Relaxed structures: amorphous In65Si30Zn5 oxide

A learned potential made each cell by melting and quenching, and DFT then relaxed it at 0 K.

A cell of the glass, with its volume free (In24O60Si11Zn2), relaxed in r2SCAN+rVV10:
97
Lattice="10.7259 0 0 0 10.7259 0 0 0 10.7259" pbc="T T T"
O 8.413 10.57 0.06
In 3.394 4.678 0.194
O 3.679 6.885 0.175
O 0.264 9.846 0.194
O 5.571 10.199 0.813
O 6.958 2.194 0.971
O 1.364 7.766 1.043
Si 3.955 10.108 1.018
O 0.719 4.856 1.255
O 3.161 0.754 1.419
O 8.582 4.901 1.424
Si 2.911 7.49 1.485
O 0.198 1.59 1.563
In 6.854 8.509 1.556
In 10.077 6.365 1.663
O 6.112 6.499 1.802
In 9.653 10.443 1.765
O 4.322 4.092 1.897
O 3.669 8.834 2.016
O 9.002 8.331 2.228
Si 6.942 1.862 2.566
O 2.774 6.351 2.612
In 3.723 2.315 2.651
O 8.136 0.794 2.929
O 5.527 1.21 3.05
Zn 8.808 4.115 3.119
Si 0.43 1.818 3.194
In 5.634 5.044 3.31
O 7.08 3.294 3.373
O 10.653 0.303 3.666
O 6.675 8.632 3.679
O 1.938 2.146 3.755
O 10.245 3.032 3.826
O 9.835 5.894 3.786
Si 2.724 6.476 4.24
In 8.496 7.51 4.189
O 4.477 3.243 4.442
O 4.315 6.236 4.622
O 2.073 7.894 4.606
O 7.263 5.863 4.763
O 4.517 10 4.807
In 8.94 0.128 4.905
O 1.896 5.234 4.949
Si 5.999 9.322 4.994
In 5.364 1.405 5.221
In 10.581 4.581 5.342
O 9.347 8.871 5.442
O 6.909 10.62 5.397
In 2.824 3.316 5.621
In 2.885 9.295 5.88
O 6.006 8.26 6.224
O 9.477 1.5 6.286
Si 7.642 5.498 6.331
O 3.562 1.478 6.535
O 8.796 4.353 6.47
O 1.094 10.132 6.499
O 6.349 2.415 6.62
O 1.021 3.388 6.716
In 4.809 6.452 6.674
O 6.271 5.065 7.017
In 10.711 8.46 7.006
O 0.085 6.31 7.138
O 8.197 6.842 7.132
O 2.947 7.347 7.126
O 3.703 4.5 7.214
In 0.514 1.32 7.307
Zn 8.137 2.386 7.254
In 1.931 5.489 7.59
O 3.899 9.94 7.711
Si 3.604 0.785 8.039
In 5.476 3.435 8.166
In 7.069 8.429 8.162
O 9.371 8.985 8.549
O 7.435 10.523 8.484
O 5.273 7.292 8.614
O 2.115 1.079 8.654
In 9.458 5.993 8.757
O 10.074 0.865 9.008
O 4.707 1.477 9.022
O 1.306 8.257 8.999
In 3.456 8.263 9.018
O 7.386 2.515 9.067
Si 8.96 10.431 9.225
O 7.709 5.304 9.459
O 1.741 5.287 9.633
O 10.167 4.021 9.659
O 5.109 4.473 9.886
In 6.468 0.844 10.099
O 7.125 8.073 10.298
In 6.101 6.247 10.385
O 10.08 7.195 10.416
Si 0.556 8.312 10.42
O 3.163 9.814 10.367
Si 0.807 4.213 10.514
O 1.914 3 10.646
In 8.205 3.631 10.586
In 1.494 0.902 10.663

A cell of the glass, with its volume free (In24O60Si11Zn2), relaxed in r2SCAN+rVV10:
97
Lattice="10.6526 0 0 0 10.6526 0 0 0 10.6526" pbc="T T T"
In 4.26 8.077 0.009
Zn 6.821 3.757 0.448
O 9.906 5.385 0.362
O 7.91 2.162 0.622
In 2.556 4.931 0.624
O 4.793 1.375 0.738
In 1.374 1.658 0.866
O 4.184 6.316 1.062
In 10.558 9.099 1.181
O 8.75 10.239 1.214
Si 4.983 10.467 1.187
O 7.401 5.513 1.375
Si 8.939 5.986 1.514
O 9.032 7.612 1.55
O 3.599 9.688 1.544
O 10.296 2.741 1.623
O 5.314 3.757 1.646
O 2.799 2.962 1.774
Si 4.371 2.472 1.866
O 0.803 0.163 2.122
O 1.576 5.469 2.376
O 6.096 10.322 2.358
In 8.891 1.46 2.646
In 5.588 5.616 2.612
O 1.342 8.143 2.565
In 7.627 8.829 2.562
O 9.5 5.468 3.028
O 5.799 7.726 3.107
In 0.389 3.854 3.247
O 4.42 1.637 3.259
Si 1.814 6.769 3.327
In 2.197 10.015 3.375
O 7.203 2.233 3.679
O 3.403 6.99 3.739
O 8.285 10.407 3.759
O 10.195 2.23 4.229
O 7.211 5.433 4.201
Si 4.632 7.977 4.247
In 6.171 0.48 4.273
O 4.767 4.364 4.324
O 8.675 7.675 4.349
Si 8.697 6.053 4.428
O 4.056 9.506 4.4
O 1.842 3.928 4.709
O 0.975 6.495 4.695
In 3.495 2.73 4.785
O 0.508 9.773 4.971
O 2.449 0.928 5.07
In 6.722 3.583 5.111
In 8.741 9.541 5.524
O 5.113 7.391 5.676
In 0.437 1.214 5.83
O 5.356 1.729 5.818
O 9.38 5.4 5.756
Zn 4.421 5.586 5.809
O 6.675 9.669 5.816
In 0.635 7.991 6.077
In 0.947 4.751 6.405
In 3.082 10.062 6.38
O 9.142 0.708 6.532
O 2.636 8.092 6.526
O 8.164 3.102 6.725
O 6.061 4.817 6.735
O 1.083 2.782 7.129
O 3.116 5.111 7.171
O 9.677 8.675 7.16
Si 5.346 1.232 7.404
In 5.932 8.434 7.384
Si 8.375 1.719 7.52
In 8.043 5.056 7.58
O 4.736 10.374 7.58
O 0.637 6.44 7.671
O 7.646 7.133 7.71
O 1.492 10.533 7.658
O 6.86 1.199 8.024
O 4.415 2.367 8.042
In 2.709 6.924 8.252
Si 8.737 8.164 8.38
In 5.064 4.603 8.539
In 2.43 2.662 8.701
O 9.854 4.725 8.658
O 4.803 7.137 8.744
O 9.145 1.694 8.948
O 7.777 9.352 8.875
Si 1.702 10.135 9.234
O 6.979 4.349 9.306
Si 10.606 6.049 9.331
O 2.677 8.815 9.404
O 9.651 7.388 9.468
O 3.61 4.06 9.797
O 2.406 0.831 9.878
O 1.471 6.218 9.967
O 0.304 9.882 9.999
In 7.793 0.328 10.166
O 1.081 3.275 10.197
In 9.604 3.282 10.271
O 5.685 9.682 10.588

A cell of the glass, with its volume free (In24O60Si11Zn2), relaxed in r2SCAN+rVV10:
97
Lattice="10.7764 0 0 0 10.7764 0 0 0 10.7764" pbc="T T T"
In 5.175 9.427 0.066
O 8.472 2.505 0.4
Si 0.555 4.716 0.448
In 3.831 3.763 0.489
Si 5.326 6.56 0.621
O 6.679 5.649 0.783
O 0.756 0.699 0.968
O 3.952 5.798 1.089
In 8.587 6.524 1.092
O 3.392 10.155 1.075
O 1.835 4.214 1.404
O 10.321 5.379 1.533
In 0.302 9.291 1.484
O 4.932 2.388 1.591
O 5.614 7.877 1.572
O 6.022 10.601 1.596
O 9.176 8.416 1.688
Si 8.6 2.213 2.016
In 7.731 9.752 2.256
O 8.812 0.695 2.493
O 9.98 2.952 2.556
In 2.282 5.936 2.596
In 4.224 0.476 2.66
O 7.352 2.998 2.709
O 1.433 7.793 2.713
In 0.879 1.737 2.81
Si 5.75 2.891 2.904
O 5.185 4.38 3.183
O 8.294 6.099 3.17
Zn 5.074 8.329 3.37
O 0.646 10.203 3.401
O 2.732 1.724 3.602
In 9.812 4.823 3.625
O 3.991 6.705 3.791
O 6.837 8.916 4.048
O 5.385 1.835 4.098
O 1.014 4.983 4.118
O 3.902 9.684 4.052
Si 4.72 5.372 4.387
In 2.153 8.726 4.425
Si 10.547 10.534 4.737
O 10.525 1.359 4.764
In 7.76 7.053 4.866
O 9.199 9.704 4.972
O 3.502 4.567 5.102
O 6.099 5.693 5.185
O 8.857 3.895 5.317
In 3.693 2.422 5.429
In 7.239 10.117 5.83
O 0.758 9.891 5.943
O 9.648 6.601 5.951
O 2.061 7.227 6.02
In 1.626 5.122 6.091
In 7.021 3.93 6.19
In 10.245 2.701 6.306
O 7.57 1.328 6.375
O 1.639 2.502 6.453
O 7.63 8.157 6.595
O 5.175 3.311 6.687
In 9.909 8.494 6.819
O 3.672 0.874 6.887
Zn 1.677 0.523 7.017
O 3.204 9.233 6.991
O 4.512 6.919 7.213
O 5.734 9.781 7.231
Si 3.061 7.641 7.263
O 0.058 4.402 7.425
Si 4.279 10.335 7.584
O 7.043 5.676 7.802
Si 7.947 1.657 7.923
O 2.701 4.786 7.887
O 8.944 9.902 7.939
In 4.747 4.888 7.982
In 9.264 5.69 7.954
O 9.584 1.75 8.065
O 7.553 3.208 8.193
In 6.322 7.687 8.154
O 10.53 7.388 8.53
In 1.662 3.147 8.594
O 2.387 7.46 8.69
O 1.132 0.916 8.838
O 7.327 0.711 9.079
O 4.128 10.335 9.207
Si 8.205 10.1 9.361
Si 1.034 7.409 9.557
O 5.282 4.205 9.828
O 7.121 8.945 9.76
O 5.115 7.29 9.937
O 2.974 2.412 10.038
O 8.864 5.5 9.996
In 7.324 4.085 10.124
In 10.199 1.455 10.176
O 0.234 3.471 10.228
In 2.468 0.398 10.348
O 1.091 5.988 10.352
O 1.076 8.725 10.477
O 9.232 10.418 10.559

A cell of the glass, with its volume free (In24O60Si11Zn2), relaxed in r2SCAN+rVV10:
97
Lattice="10.7008 0 0 0 10.7008 0 0 0 10.7008" pbc="T T T"
In 2.7 3.235 0.232
In 8.236 3.552 0.539
O 9.243 5.407 0.519
O 10.558 9.671 0.637
In 6.114 0.726 0.763
In 7.571 6.739 1.026
O 4.168 4.433 1.057
O 7.939 10.373 1.086
O 1.324 4.799 1.209
In 1.587 8.52 1.167
O 4.111 0.111 1.358
O 2.02 1.746 1.642
O 6.793 4.754 1.553
O 6.098 8.078 1.555
O 3.594 7.342 1.846
In 10.674 0.962 1.866
O 5.667 2.364 2.033
Si 5.438 3.95 2.002
O 9.516 2.802 2.063
In 10.42 5.98 2.097
Si 2.971 0.62 2.412
In 2.87 5.541 2.543
O 8.785 7.374 2.64
O 1.866 10.124 2.566
O 0.994 7.408 2.738
Zn 8.369 9.396 2.77
O 9.878 10.444 3.256
O 4.824 4.502 3.44
In 5.207 7.965 3.447
Si 9.611 3.329 3.64
O 3.493 1.158 3.837
O 10.197 4.84 3.759
O 6.827 9.377 4.018
In 0.615 9.19 4.145
O 8.059 3.496 4.198
O 10.57 2.259 4.342
O 2.285 4.535 4.304
O 6.537 6.568 4.447
O 3.599 9.042 4.385
O 6.876 1.223 4.61
In 3.769 3.073 4.596
In 8.465 7.067 4.748
O 9.607 8.659 5.222
Si 7.194 2.648 5.283
O 4.046 6.732 5.334
O 1.544 7.599 5.259
Si 6.735 10.438 5.253
Zn 3.481 0.012 5.644
In 0.925 5.531 5.592
Si 3.092 8.008 5.566
O 5.727 3.322 5.665
O 0.979 10.603 5.806
In 5.567 5.492 5.915
O 9.623 6.019 6.055
O 5.358 10.233 6.082
In 0.857 1.975 6.154
O 3.103 1.951 6.345
O 7.853 10.363 6.448
O 8.142 2.684 6.609
In 9.858 9.97 6.796
O 0.426 3.868 6.851
O 3.121 8.926 6.936
In 9.077 4.476 7.237
O 4.171 4.6 7.417
O 1.975 6.227 7.396
O 6.975 5.286 7.479
O 6.693 7.884 7.559
In 4.568 2.565 7.8
O 10.242 1.244 7.876
O 6.12 1.292 7.962
In 6.353 9.866 8.036
Si 3.145 5.527 8.305
O 10.539 8.636 8.27
Si 7.156 6.622 8.419
In 1.934 8.118 8.425
In 8.098 1.736 8.549
O 8.826 6.522 8.603
O 3.858 6.814 8.976
O 1.538 0.204 9.145
O 8.314 10.329 9.093
O 9.141 3.68 9.182
Si 0.344 1.262 9.335
Si 9.82 7.596 9.313
O 2.368 4.615 9.365
O 3.944 2.039 9.73
O 0.902 2.658 9.905
In 0.278 4.701 9.908
O 6.494 6.573 9.902
O 0.46 6.873 9.914
O 5.328 9.816 9.888
In 3.43 0.066 9.959
O 2.772 8.789 10.247
O 7.113 2.15 10.349
O 9.827 0.993 10.447
O 8.811 8.288 10.393
Si 9.053 10.026 10.598
In 4.721 7.739 10.675

A cell of the glass, with its volume free (In24O60Si11Zn2), relaxed in r2SCAN+rVV10:
97
Lattice="10.7822 0 0 0 10.7822 0 0 0 10.7822" pbc="T T T"
O 0.065 7.624 0.083
O 4.327 0.12 0.173
In 8.561 5.073 0.222
O 8.869 1.824 0.5
O 1.995 9.331 0.701
In 1.639 3.574 0.768
In 5.647 3.554 0.788
In 8.665 10.548 0.848
O 3.585 2.831 1.045
O 2.673 5.6 0.993
In 5.515 9.299 1.209
Si 0.71 8.579 1.301
O 10.512 4.466 1.396
O 4.366 7.696 1.392
O 7.594 3.967 1.639
O 7.63 8.82 1.597
O 10.453 9.754 1.85
O 5.195 5.246 1.937
Si 3.892 6.242 1.877
O 8.726 6.572 2.221
In 9.275 2.833 2.307
O 6.027 1.894 2.377
O 0.981 7.488 2.525
In 4.012 1.725 2.702
O 8.448 0.771 2.866
O 0.415 1.974 2.893
Si 8.133 7.974 2.882
In 10.479 5.78 3.14
O 5.95 10.265 3.124
O 2.756 0.276 3.212
In 6.978 5.315 3.156
Si 6.86 0.839 3.333
O 3.42 6.174 3.449
O 6.821 7.389 3.718
In 10.548 10.757 3.689
O 9.087 8.743 3.927
O 2.959 3.03 3.967
O 8.772 4.37 3.955
Si 1.341 2.652 4.109
O 0.728 4.162 4.244
O 3.705 8.83 4.272
O 5.954 4.042 4.414
Zn 5.612 8.752 4.422
In 2.112 7.415 4.522
Si 2.804 10.163 4.546
O 1.265 9.539 4.698
O 6.939 1.324 4.855
In 4.13 4.792 4.873
O 0.129 6.733 5.038
O 1.139 1.536 5.243
In 7.635 3.455 5.575
O 9.705 10.726 5.633
In 9.938 8.496 5.833
O 3.449 0.106 5.899
O 9.532 2.693 6.049
O 2.596 5.736 5.952
O 5.252 6.213 6.124
In 0.703 4.828 6.193
O 6.127 9.399 6.183
Si 9.72 1.21 6.684
O 2.735 8.278 6.679
In 6.708 0.593 6.797
O 6.23 2.657 6.928
In 2.132 1.242 7.085
O 1.992 3.422 7.122
In 6.73 7.273 7.076
O 7.748 5.118 7.278
O 8.516 8.167 7.302
In 4.383 9.476 7.382
O 10.415 5.681 7.616
In 3.77 6.393 7.651
O 0.27 8.672 7.651
O 8.489 0.961 7.751
O 0.177 1.182 7.771
Si 1.823 8.573 8.007
Si 9.062 5.197 8.287
O 5.351 0.217 8.406
O 5.17 7.799 8.396
In 6.168 3.819 8.525
O 4.072 4.451 8.468
O 2.426 10.035 8.509
Si 2.685 3.57 8.606
O 3 1.982 8.906
O 2.242 7.29 8.909
O 9.159 3.848 9.222
In 9.606 8.332 9.171
O 8.767 6.402 9.425
In 9.898 1.667 9.537
O 1.684 4.381 9.603
O 9.691 10.226 9.879
Si 5.572 0.618 9.971
O 5.904 2.191 9.997
O 6.519 4.904 10.17
In 2.286 0.295 10.44
Zn 1.551 6.356 10.405
O 6.717 10.452 10.646
O 0.898 1.76 10.754

A cell of the glass, with its volume free (In24O61Si12Zn), relaxed in r2SCAN+rVV10:
98
Lattice="10.8808 0 0 0 10.8808 0 0 0 10.8808" pbc="T T T"
O 8.542 0.929 0.203
O 6.078 2.206 0.225
In 10.615 1.533 0.251
O 3.713 6.394 0.488
Si 4.446 10.323 0.546
O 0.482 3.432 0.635
O 3.476 9.046 0.745
O 3.464 3.081 0.848
In 2.208 4.799 1.02
Si 10.722 8.741 1.02
In 7.911 9.882 1.082
Si 2.705 1.66 1.156
O 5.839 9.912 1.267
O 0.007 10.383 1.272
O 3.969 0.679 1.547
O 1.053 7.814 1.605
O 9.327 8.404 1.795
In 4.637 7.77 2.013
In 5.32 2.915 2.126
O 5.623 4.929 2.21
O 6.645 7.351 2.396
O 1.832 1.707 2.5
O 10.161 1.78 2.931
O 6.666 1.667 2.997
O 1.753 4.933 3.03
Si 6.663 5.862 3.026
In 0.659 0.123 3.232
O 8.178 5.263 3.243
O 7.919 10.304 3.169
O 3.492 6.852 3.462
In 0.718 3.225 3.594
In 1.478 7.103 3.563
O 2.025 9.488 3.63
In 5.773 10.839 3.561
O 4.631 9.154 3.728
O 4.111 3.088 3.902
In 9.091 8.72 3.916
In 8.509 1.335 4.08
In 3.992 5.077 4.314
O 10.591 7.435 4.547
O 6.005 5.895 4.554
Si 3.328 9.717 4.579
O 10.268 4.369 4.72
Si 8.647 4.562 4.653
O 10.394 10.194 4.744
O 3.87 0.359 4.805
O 7.813 3.223 4.949
O 1.38 2.152 5.332
O 6.658 0.246 5.642
O 7.858 8.697 5.603
In 3.506 2.196 5.783
O 1.845 6.334 5.759
O 8.539 5.644 5.883
O 2.76 9.068 5.988
O 9.199 1.355 6.168
In 10.594 6.041 6.209
In 6.903 6.852 6.234
O 3.378 4.349 6.284
O 5.484 8.634 6.303
In 0.566 9.199 6.304
Si 6.765 9.673 6.36
O 5.535 2.912 6.703
In 7.44 2.052 6.858
In 0.149 1.818 6.98
Si 2.357 5.402 7.01
O 5.457 5.809 7.27
O 10.667 7.692 7.433
O 0.954 4.675 7.522
Si 5.659 4.259 7.61
In 3.891 8.183 7.555
O 0.771 10.821 7.552
O 3.358 1.551 7.853
O 7.294 4.164 8.046
O 6.994 9.881 7.955
O 7.752 7.394 8.128
O 3.088 6.321 8.167
In 2.316 0.082 8.903
O 6.986 1.577 8.88
Si 6.956 8.549 8.947
O 2.508 8.93 8.882
O 10.712 2.279 8.997
O 4.765 4.017 8.972
Zn 9.586 7.547 9.046
O 9.378 5.492 9.194
O 5.389 8.067 9.19
In 4.867 1.938 9.256
In 0.166 4.271 9.535
Si 7.942 4.781 9.475
In 4.933 6.024 9.743
O 4.399 0.013 9.915
O 7.87 8.842 10.222
O 8.36 3.407 10.311
O 6.863 5.629 10.268
O 1.331 5.758 10.331
O 10.797 8.442 10.312
Si 7.524 2.009 10.376
In 2.069 7.685 10.456
O 1.879 1.039 10.771
